Relaxed crystal structures

Co3Ir2 (C2/m), relaxed in r2SCAN:
{"group": "C2/m", "cell": {"a": 8.218, "b": 3.664, "c": 5.811, "beta": 134.43}, "sites": [["Co", "2a", 0, 0, 0], ["Co", "4i", 0.2032, 0, 0.5991], ["Ir", "4i", 0.4037, 0, 0.2041]]}

Fe3Co4Zn (Im-3m), relaxed in r2SCAN:
{"group": "Im-3m", "cell": {"a": 5.675}, "sites": [["Zn", "2a", 0, 0, 0], ["Fe", "6b", 0, 0.5, 0.5], ["Co", "8c", 0.25, 0.25, 0.25]]}

ReCo2Ni2 (C2/m), relaxed in r2SCAN:
{"group": "C2/m", "cell": {"a": 7.98, "b": 3.602, "c": 5.676, "beta": 136.18}, "sites": [["Re", "2a", 0, 0, 0], ["Co", "4i", 0.1955, 0, 0.5952], ["Ni", "4i", 0.3993, 0, 0.1991]]}

FeCo2Pt (P4/mmm), relaxed in r2SCAN:
{"group": "P4/mmm", "cell": {"a": 3.658, "c": 3.719}, "sites": [["Fe", "1a", 0, 0, 0], ["Pt", "1c", 0.5, 0.5, 0], ["Co", "2e", 0, 0.5, 0.5]]}

UCo2Ni3 (R3m), relaxed in r2SCAN:
{"group": "R3m", "cell": {"a": 4.754, "c": 11.848}, "sites": [["U", "3a", 0, 0, 0], ["Co", "3a", 0, 0, 0.2552], ["Co", "3a", 0, 0, 0.6244], ["Ni", "9b", 0.4981, 0.5019, 0.127]]}

Fe3Co4Zn (R-3m), relaxed in r2SCAN:
{"group": "R-3m", "cell": {"a": 4.001, "c": 19.655}, "sites": [["Fe", "3a", 0, 0, 0], ["Fe", "6c", 0, 0, 0.2484], ["Co", "6c", 0, 0, 0.122], ["Co", "6c", 0, 0, 0.3724], ["Zn", "3b", 0, 0, 0.5]]}

Fe3Co4Zn (I41/amd), relaxed in r2SCAN:
{"group": "I4_1/amd", "origin": 1, "cell": {"a": 5.674, "c": 11.299}, "sites": [["Zn", "4a", 0, 0, 0], ["Fe", "4b", 0, 0, 0.5], ["Fe", "8e", 0, 0, 0.2483], ["Co", "16f", 0.259, 0.25, 0.125]]}

FeCo6Ni (P-6m2), relaxed in r2SCAN:
{"group": "P-6m2", "cell": {"a": 4.95, "c": 4.071}, "sites": [["Fe", "1c", "1/3", "2/3", 0], ["Ni", "1f", "2/3", "1/3", 0.5], ["Co", "3j", 0.8334, 0.1666, 0], ["Co", "3k", 0.1648, 0.8352, 0.5]]}

Co8Ir (I4/mmm), relaxed in r2SCAN:
{"group": "I4/mmm", "cell": {"a": 7.567, "c": 3.575}, "sites": [["Ir", "2a", 0, 0, 0], ["Co", "8h", 0.33, 0.33, 0], ["Co", "8i", 0.3372, 0, 0]]}
